Relaxed structures from a DFT study of antisite disorder in Ni2Si (Pnma); long-range order parameter 0.74, where 1 is ordered and 0 random

They can include metastable forms, forms that only their symmetry keeps from distorting, and reference structures, such as a clean host or a free molecule. Many lattices were held, and may come from another functional. Learned potentials proposed many of the starting structures, and made any amorphous part.

A periodic cell (128 Ni and 64 Si atoms), relaxed in PBEsol with the lattice free:
192
Lattice="-9.8595 -3.5813 -7.3213 -9.7543 3.6095 7.1575 -0.0738 10.837 -7.2665" pbc="T T T"
Ni -9.54 6.332 -12.894
Si -8.268 8.236 -11.636
Ni -10.535 8.162 -11.478
Ni -10.8 4.519 -11.351
Ni -13.029 8.275 -11.369
Ni -9.098 2.724 -10.439
Ni -9.053 6.362 -10.374
Si -11.569 6.454 -10.445
Si -6.62 6.529 -10.17
Ni -12.391 4.501 -9.356
Ni -7.64 4.545 -9.425
Si -10.02 4.584 -9.248
Ni -7.776 8.253 -9.244
Si -12.752 8.136 -9.126
Ni -10.42 7.936 -8.972
Ni -15.059 8.227 -8.917
Ni -10.266 1.051 -8.849
Ni -5.281 8.154 -8.746
Si -8.986 -0.873 -8.049
Ni -6.694 2.692 -7.998
Si -8.954 2.77 -7.974
Si -14.043 6.245 -8.001
Ni -11.73 9.927 -8.034
Si -3.957 6.348 -7.875
Si -8.877 6.405 -7.945
Si -9.183 9.914 -7.945
Ni -16.495 9.955 -7.855
Si -14.047 10.087 -7.892
Ni -6.662 10.08 -7.868
Si -4.376 10.053 -7.873
Si -11.709 2.675 -7.846
Ni -6.595 6.375 -7.787
Si -1.959 10.031 -7.776
Si -11.501 6.399 -7.47
Ni -10.512 4.426 -7.057
Ni -8.222 0.907 -6.871
Ni -5.544 4.435 -6.853
Ni -13.03 4.515 -6.936
Ni -13.182 8.123 -6.879
Ni -12.86 0.938 -6.834
Ni -8.004 4.548 -6.783
Ni -17.968 8.135 -6.816
Ni -8.138 8.224 -6.766
Ni -3.278 8.254 -6.801
Si -15.69 4.462 -6.639
Si -15.679 8.197 -6.557
Ni -10.641 8.261 -6.603
Si -10.656 -2.605 -6.45
Si -10.565 0.85 -6.466
Si -5.874 8.211 -6.45
Ni -14.544 6.322 -5.767
Ni -4.425 2.532 -5.727
Ni -14.342 2.758 -5.742
Ni -9.552 6.309 -5.728
Ni -4.663 6.403 -5.688
Ni -9.36 -0.875 -5.605
Ni -9.366 2.71 -5.627
Ni -14.43 9.982 -5.62
Ni -9.468 10.06 -5.57
Ni -6.892 2.721 -5.521
Ni -11.832 2.763 -5.458
Ni -11.934 9.997 -5.509
Ni -4.58 9.986 -5.493
Ni -6.929 -0.903 -5.432
Ni -11.818 -0.83 -5.413
Ni -2.102 9.929 -5.391
Ni -16.959 6.314 -5.316
Ni -2.223 6.319 -5.285
Ni -7.019 9.917 -5.29
Ni -16.882 9.99 -5.279
Ni -12.082 6.386 -5.242
Ni -7.118 6.354 -5.227
Si -13.117 1.023 -4.596
Si -18.096 4.455 -4.592
Si -13.163 4.499 -4.566
Si -18.172 8.154 -4.553
Si -8.447 8.18 -4.496
Si -13.195 8.258 -4.508
Ni -8.11 0.94 -4.353
Si -8.208 4.407 -4.439
Si -3.316 4.374 -4.385
Ni -10.621 4.548 -4.355
Ni -5.639 4.504 -4.365
Si -3.444 8.172 -4.44
Ni -13.074 11.856 -4.42
Ni -15.493 0.922 -4.305
Ni -5.598 0.906 -4.308
Ni -15.504 4.473 -4.301
Ni -10.587 11.798 -4.264
Ni -8.12 11.785 -4.269
Ni -10.623 0.966 -4.166
Ni -15.572 8.165 -4.168
Ni -15.506 11.844 -4.207
Ni -5.751 8.147 -4.061
Ni -10.731 8.167 -4.137
Ni -5.647 11.812 -4.077
Si -14.198 -0.833 -3.254
Ni -13.958 2.738 -3.276
Ni -9.004 6.305 -3.297
Ni -13.936 6.368 -3.291
Ni -4.08 6.319 -3.23
Si -11.668 10.031 -3.213
Si -11.426 -0.897 -3.106
Si -6.781 -0.774 -3.142
Si -16.329 2.667 -3.052
Ni -9.174 2.722 -3.13
Ni -6.771 2.703 -3.145
Ni -4.319 2.713 -3.082
Si -1.635 6.131 -3.071
Si -16.312 6.217 -3.124
Ni -9.243 9.928 -3.066
Ni -14.055 9.985 -3.061
Ni -9.161 -0.895 -3.029
Ni -4.401 -0.832 -3
Ni -1.856 2.658 -3.014
Si -11.433 2.773 -3.023
Si -6.454 6.225 -2.989
Si -11.331 6.304 -2.962
Ni -4.125 9.878 -2.959
Si -6.557 10.049 -2.97
Ni -12.748 0.827 -2.26
Ni -17.542 4.456 -2.248
Ni -7.614 8.141 -2.227
Ni -17.687 0.932 -2.1
Ni -12.706 4.559 -2.116
Ni -12.593 8.172 -2.138
Si -5.558 1.057 -1.982
Ni -7.815 4.518 -2.034
Ni -2.904 4.558 -1.958
Ni -12.572 11.857 -2.038
Ni -15.194 0.794 -1.859
Ni -7.893 0.886 -1.94
Ni -10.242 4.542 -1.862
Ni -5.42 4.457 -1.889
Si -15.097 8.221 -1.923
Si -10.235 11.733 -1.941
Ni -7.86 11.701 -1.911
Ni -3.064 0.843 -1.827
Ni -15.092 4.518 -1.801
Ni -10.305 0.885 -1.711
Ni -10.067 8.042 -1.651
Ni -5.145 8.018 -1.6
Si -13.965 2.596 -0.987
Si -8.925 6.213 -0.884
Si -13.895 6.389 -0.891
Si -8.85 9.865 -0.777
Ni -16.376 2.687 -0.709
Ni -11.653 2.745 -0.745
Ni -9.081 2.705 -0.709
Si -4.041 2.797 -0.67
Si -4.325 6.078 -0.743
Ni -11.306 10.035 -0.661
Si -8.969 13.565 -0.678
Ni -6.567 2.575 -0.635
Ni -1.58 2.612 -0.567
Ni -11.522 6.261 -0.643
Ni -6.652 6.3 -0.647
Ni -6.534 9.916 -0.532
Si -12.796 4.524 0.35
Ni -8.14 8.05 0.343
Ni -17.888 0.935 0.417
Ni -12.983 0.972 0.409
Ni -12.884 8.113 0.429
Ni -8.083 0.886 0.538
Si -10.284 4.351 0.47
Ni -5.523 4.433 0.522
Si -15.688 4.549 0.515
Ni -7.93 4.487 0.476
Ni -3.199 0.925 0.624
Si -10.598 1.027 0.591
Si -10.653 8.062 0.609
Si -15.525 0.945 0.681
Si -10.656 11.714 0.801
Si -5.766 0.936 0.894
Ni -14.234 2.885 1.359
Ni -9.395 6.263 1.475
Ni -9.509 9.87 1.49
Ni -9.285 2.678 1.708
Ni -4.394 2.714 1.739
Ni -11.805 2.884 1.677
Ni -6.863 2.742 1.848
Ni -11.788 6.197 1.766
Ni -6.958 6.283 1.9
Si -8.137 4.478 2.802
Ni -10.451 4.488 2.912
Ni -10.512 8.034 2.943
Si -13.027 4.607 2.96
Si -11.72 2.719 3.925
Ni -9.073 6.285 4.036
Si -6.839 2.656 4.227
Ni -9.279 2.756 4.282
Si -10.355 4.638 5.205

A periodic cell (128 Ni and 64 Si atoms), relaxed in PBEsol with the lattice free:
192
Lattice="4.8693 -10.7494 -0.0259 9.8237 7.2042 -0.0656 -0.0903 -0.0065 14.6071" pbc="T T T"
Si 9.133 4.366 0.289
Ni 6.453 4.486 0.337
Ni 11.592 0.937 0.434
Ni 11.549 -2.667 0.494
Si 13.821 -2.552 0.527
Ni 9.123 0.923 0.502
Ni 4.164 -6.31 0.645
Ni 6.661 -6.345 0.642
Ni 6.558 -2.699 0.621
Ni 9.045 -2.675 0.589
Ni 1.642 -2.564 0.611
Ni 6.683 0.997 0.625
Si 1.915 1.07 0.63
Si 8.953 -6.229 0.829
Si 4.341 0.994 0.793
Si 4.029 -2.703 0.922
Si 12.511 -4.631 1.64
Ni 5.27 -0.886 1.644
Ni 10.237 -0.869 1.63
Ni 10.22 2.748 1.617
Ni 5.341 -8.232 1.712
Ni 10.229 -4.487 1.731
Si 0.506 -0.838 1.716
Ni 5.4 2.77 1.74
Ni 5.299 -4.449 1.76
Ni 7.794 -0.868 1.807
Si 7.857 2.718 1.814
Ni 12.685 -0.894 1.908
Ni 2.849 -4.501 1.955
Ni 7.746 -4.511 1.989
Ni 7.796 -8.056 2.086
Ni 2.76 -0.739 2.103
Si 11.372 0.901 2.723
Si 11.315 -2.628 2.83
Ni 9.174 4.672 2.755
Si 6.426 -6.24 2.919
Ni 13.765 -2.898 2.925
Ni 6.718 4.487 2.919
Si 1.697 -2.801 2.96
Ni 9.082 -2.668 3.011
Ni 6.656 -2.633 3.016
Ni 9.071 0.909 2.958
Si 6.657 0.796 3.076
Ni 4.076 -6.289 3.153
Ni 9.036 -6.23 3.232
Ni 4.104 -2.643 3.183
Ni 4.262 0.931 3.171
Si 1.69 1.052 3.167
Ni 0.855 -0.865 4.017
Ni 10.525 -0.86 4.074
Ni 8.104 2.744 4.112
Ni 10.58 2.68 4.057
Ni 5.652 -7.974 4.233
Ni 5.627 -4.47 4.194
Ni 10.473 -4.47 4.195
Ni 5.578 -0.892 4.181
Ni 8.05 -0.899 4.222
Ni 5.648 2.702 4.225
Si 13.031 -4.621 4.293
Si 3.321 -4.482 4.335
Si 8.128 -4.305 4.304
Si 13.168 -0.92 4.263
Si 8.26 -8.033 4.45
Si 3.338 -0.826 4.465
Ni 11.95 -2.685 5.069
Ni 11.971 0.884 5.053
Ni 2.091 -2.668 5.243
Ni 7.076 -6.174 5.253
Ni 6.983 4.487 5.342
Ni 2.113 0.935 5.404
Ni 7.001 0.939 5.371
Ni 9.465 4.532 5.434
Ni 6.895 -2.701 5.487
Ni 9.46 0.916 5.505
Ni 4.545 -9.828 5.606
Ni 4.483 -2.686 5.629
Ni 9.449 -2.674 5.575
Ni 4.578 -6.294 5.705
Ni 9.471 -6.259 5.731
Ni 4.54 0.965 5.762
Si 0.876 -0.896 6.367
Si 10.695 -0.854 6.359
Si 5.779 -0.805 6.404
Si 10.625 2.703 6.368
Si 5.678 -4.494 6.507
Si 10.697 -4.446 6.469
Si 5.914 2.689 6.519
Si 5.769 -8.053 6.591
Ni 3.097 -4.54 6.635
Ni 13.007 -4.4 6.627
Ni 8.189 -0.867 6.694
Ni 13.016 -0.85 6.671
Ni 8.211 2.668 6.742
Ni 8.045 -8.03 6.797
Ni 3.224 -0.867 6.84
Ni 8.108 -4.427 6.884
Ni 11.49 -2.655 7.644
Ni 11.448 0.924 7.61
Ni 1.528 -2.622 7.743
Si 8.947 4.522 7.719
Si 3.836 -2.78 7.826
Si 6.734 -2.57 7.755
Ni 6.506 0.851 7.83
Ni 6.568 4.506 7.765
Ni 6.498 -6.171 7.869
Si 9.173 -2.643 7.923
Si 13.809 -2.631 7.907
Ni 1.537 0.815 7.888
Si 8.965 -6.311 7.975
Si 3.983 -6.223 8.026
Si 8.868 0.895 7.97
Si 3.942 0.895 8.089
Ni 10.096 2.712 8.736
Ni 5.238 -1.138 8.817
Ni 10.17 -0.837 8.776
Ni 5.226 2.684 8.847
Ni 5.204 -8.031 8.911
Ni 10.259 -4.47 9.001
Ni 5.472 -4.095 8.973
Ni 2.863 -4.503 9.146
Ni 7.725 -0.993 9.108
Si 0.558 -0.95 9.108
Ni 7.676 -8.013 9.208
Ni 12.9 -4.641 9.184
Si 7.787 -4.493 9.194
Ni 12.574 -0.837 9.209
Ni 7.656 2.686 9.314
Ni 2.824 -0.828 9.387
Si 11.439 -2.661 10.023
Si 11.285 0.942 10.031
Si 6.438 4.461 10.087
Ni 1.681 -2.76 10.294
Ni 9.004 -2.814 10.31
Si 4.046 -2.691 10.283
Ni 13.912 -2.652 10.275
Si 6.523 0.718 10.256
Ni 8.98 0.842 10.286
Si 9.222 4.309 10.264
Si 6.407 -6.42 10.379
Ni 4.063 -6.261 10.365
Ni 8.876 -6.121 10.403
Ni 4.216 0.935 10.364
Si 1.693 1.158 10.421
Si 6.644 -2.579 10.485
Ni 10.436 -0.937 11.337
Ni 5.588 2.71 11.343
Ni 0.736 -0.758 11.413
Ni 10.353 2.619 11.367
Ni 5.331 -4.409 11.468
Si 10.251 -4.44 11.458
Ni 5.274 -0.984 11.512
Ni 7.863 -0.936 11.526
Ni 5.347 -8.067 11.592
Ni 7.932 -8.06 11.64
Si 2.865 -4.566 11.601
Si 13.012 -4.408 11.558
Si 12.872 -0.867 11.567
Si 7.991 2.581 11.659
Si 3.007 -0.674 11.763
Si 7.778 -4.477 11.855
Ni 6.726 4.662 12.436
Ni 11.597 -2.807 12.483
Ni 11.594 0.874 12.542
Ni 9.195 4.518 12.561
Ni 6.673 -6.262 12.722
Ni 1.92 -2.594 12.716
Ni 9.187 0.838 12.739
Ni 6.726 0.892 12.654
Ni 4.172 -6.202 12.827
Ni 9.127 -2.756 12.783
Ni 6.533 -2.715 12.824
Ni 14.063 -2.667 12.846
Si 4.228 -2.712 12.855
Ni 9.232 -6.155 12.958
Ni 4.319 0.88 12.953
Ni 1.802 0.963 12.976
Si 5.555 2.693 13.682
Si 0.629 -0.933 13.758
Ni 10.402 2.706 13.816
Si 5.377 -7.876 13.92
Si 10.307 -0.883 13.874
Ni 12.693 -0.871 13.888
Ni 12.818 -4.506 13.988
Ni 3.091 -4.351 14.043
Si 10.306 -4.33 14.021
Ni 7.914 -0.904 13.975
Si 5.672 -0.814 13.953
Ni 7.852 2.719 13.956
Si 5.492 -4.659 14.063
Ni 7.824 -4.496 14.131
Ni 8.053 -8.042 14.151
Ni 3.224 -0.916 14.221

A periodic cell (128 Ni and 64 Si atoms), relaxed in PBEsol with the lattice free:
192
Lattice="-9.8207 -7.1263 0.0767 -9.8472 7.1612 0.1042 0.1295 -0.026 -14.6177" pbc="T T T"
Ni -13.037 -2.707 -14.105
Ni -8.166 4.451 -14.107
Si -10.576 -2.734 -14.008
Si -10.545 0.866 -14.001
Ni -2.955 0.862 -14.002
Ni -10.365 -6.276 -13.914
Ni -8.07 -2.645 -13.931
Ni -15.262 0.818 -13.862
Ni -5.485 0.837 -13.87
Ni -17.691 0.885 -13.855
Ni -7.962 0.911 -13.91
Ni -13.144 4.639 -13.939
Si -5.752 -2.681 -13.809
Ni -12.796 0.904 -13.848
Si -15.497 -2.67 -13.688
Si -10.698 4.543 -13.74
Ni -9.254 -4.449 -12.87
Ni -9.403 2.696 -12.918
Ni -11.486 -0.974 -12.834
Ni -14.263 2.721 -12.756
Ni -4.338 2.7 -12.788
Ni -9.288 6.166 -12.793
Ni -11.655 -4.441 -12.674
Si -9.118 -0.74 -12.689
Ni -6.826 2.733 -12.659
Ni -14.025 -0.909 -12.587
Ni -6.772 -0.92 -12.565
Ni -1.953 -0.94 -12.601
Si -4.302 -0.624 -12.604
Ni -6.822 -4.488 -12.517
Ni -16.66 -1.004 -12.463
Ni -11.837 2.761 -12.481
Si -12.788 -2.764 -11.669
Si -8.019 -2.731 -11.584
Si -17.978 0.863 -11.609
Si -12.882 0.89 -11.568
Ni -10.432 0.921 -11.565
Ni -3.019 0.982 -11.561
Si -8.091 4.323 -11.578
Ni -10.359 -2.697 -11.496
Ni -5.436 -2.611 -11.484
Ni -7.926 0.939 -11.489
Si -12.971 4.454 -11.479
Ni -10.397 -6.271 -11.445
Ni -5.496 0.937 -11.392
Ni -10.489 4.472 -11.377
Ni -15.208 -2.665 -11.348
Ni -15.414 0.775 -11.198
Ni -8.947 -4.496 -10.375
Ni -11.581 -0.872 -10.404
Ni -9.065 -0.898 -10.378
Ni -8.96 6.193 -10.358
Si -6.413 -4.333 -10.257
Si -13.876 -1.05 -10.251
Ni -4.046 -0.881 -10.312
Si -1.535 -0.851 -10.252
Ni -13.895 2.655 -10.303
Ni -9.102 2.676 -10.344
Ni -6.616 2.744 -10.253
Ni -4.145 2.669 -10.311
Si -11.342 -4.521 -10.222
Si -6.477 -0.77 -10.171
Si -16.411 -1.111 -10.097
Si -11.405 2.637 -10.104
Ni -7.69 -2.616 -9.279
Ni -17.338 0.855 -9.311
Ni -12.542 -2.736 -9.22
Ni -2.714 0.913 -9.234
Ni -12.778 0.789 -9.13
Ni -7.724 0.886 -9.108
Ni -12.637 4.455 -9.147
Ni -10.127 -2.678 -8.951
Ni -5.274 -2.626 -9.008
Ni -10.229 0.862 -8.996
Ni -7.771 4.459 -8.971
Ni -10.032 -6.266 -8.873
Si -15.06 0.995 -8.938
Ni -10.209 4.476 -8.923
Ni -14.995 -2.574 -8.826
Ni -5.17 0.842 -8.838
Si -8.972 2.59 -8.054
Si -3.942 2.685 -8.052
Si -8.893 -4.428 -8.032
Si -8.9 -0.867 -8.014
Si -8.908 6.256 -8.036
Ni -6.645 -4.427 -7.916
Si -4.094 -1.041 -7.867
Ni -1.688 -0.884 -7.87
Ni -11.354 -4.508 -7.753
Si -13.671 -0.888 -7.755
Ni -6.583 -0.897 -7.752
Ni -14.035 2.617 -7.769
Ni -11.511 2.641 -7.772
Ni -6.447 2.688 -7.789
Ni -11.343 -0.902 -7.71
Ni -16.158 -0.808 -7.584
Ni -8.051 -2.666 -6.755
Ni -3.222 0.853 -6.846
Ni -12.895 -2.732 -6.7
Ni -17.894 0.871 -6.741
Si -10.696 4.455 -6.685
Si -7.818 4.46 -6.703
Ni -12.806 0.925 -6.557
Ni -8.065 0.934 -6.648
Ni -12.97 4.431 -6.604
Si -10.614 -6.349 -6.494
Si -10.557 -2.716 -6.534
Ni -5.561 -2.737 -6.548
Si -5.714 0.841 -6.498
Si -10.532 0.982 -6.527
Si -15.503 1.123 -6.529
Si -15.228 -2.688 -6.405
Ni -9.353 -4.524 -5.696
Ni -9.463 -0.887 -5.714
Ni -9.237 2.902 -5.642
Ni -9.24 6.022 -5.645
Ni -14.322 -0.73 -5.548
Ni -4.351 2.606 -5.494
Ni -4.382 -0.88 -5.421
Ni -6.776 2.758 -5.395
Ni -11.745 -4.491 -5.272
Ni -1.85 -1.108 -5.268
Ni -14.205 2.552 -5.3
Ni -6.888 -4.543 -5.192
Ni -11.871 -0.899 -5.166
Ni -7.015 -0.858 -5.203
Ni -16.695 -0.783 -5.063
Ni -11.679 2.837 -5.135
Si -3.079 0.828 -4.512
Si -12.966 -2.709 -4.363
Si -8.194 -2.679 -4.43
Si -18.092 0.892 -4.31
Si -13.206 4.386 -4.292
Ni -10.497 -6.325 -4.155
Ni -10.494 -2.686 -4.154
Ni -10.446 0.905 -4.199
Si -12.852 0.967 -4.195
Si -8.091 1.069 -4.232
Si -7.845 4.376 -4.198
Ni -5.583 0.849 -4.135
Si -15.324 0.942 -4.053
Si -10.33 4.497 -4.108
Ni -15.25 -2.634 -4.033
Ni -5.693 -2.568 -4.031
Ni -9.053 -0.887 -3.163
Ni -9.008 -4.467 -3.132
Ni -8.913 6.143 -3.051
Ni -13.834 -0.872 -3.035
Si -4.327 -0.877 -3.032
Si -4.544 2.638 -3.026
Ni -9.284 2.779 -3.02
Si -11.336 -4.502 -2.917
Si -11.356 -0.9 -2.871
Si -1.593 -0.869 -2.866
Ni -6.812 2.727 -2.95
Si -6.721 -4.224 -2.802
Si -16.276 -0.96 -2.763
Si -6.785 -0.83 -2.795
Ni -14.278 2.708 -2.806
Si -11.617 2.667 -2.732
Ni -12.779 -2.952 -2.072
Ni -3.057 0.933 -2.108
Ni -12.789 4.564 -1.957
Ni -7.909 -2.611 -1.8
Ni -17.651 0.934 -1.813
Ni -8.001 0.893 -1.808
Ni -10.336 -6.244 -1.705
Ni -10.296 -2.743 -1.66
Ni -10.439 0.946 -1.691
Ni -5.507 0.895 -1.684
Ni -12.973 0.986 -1.739
Si -7.792 4.381 -1.701
Ni -5.33 -2.541 -1.463
Si -15.384 1.013 -1.5
Ni -10.185 4.556 -1.505
Ni -15.116 -2.653 -1.423
Ni -11.831 -0.946 -0.686
Si -9.08 -4.544 -0.599
Ni -1.846 -0.885 -0.571
Si -9.118 2.551 -0.597
Ni -11.66 -4.508 -0.534
Ni -6.697 -4.419 -0.462
Ni -16.593 -0.924 -0.466
Ni -6.848 -0.861 -0.466
Si -4.286 -0.675 -0.532
Si -4.255 2.522 -0.473
Ni -6.738 2.707 -0.465
Si -9.183 6.462 -0.491
Si -14.071 -0.792 -0.403
Ni -9.367 -0.829 -0.399
Si -13.939 2.75 -0.397
Ni -11.594 2.799 -0.386
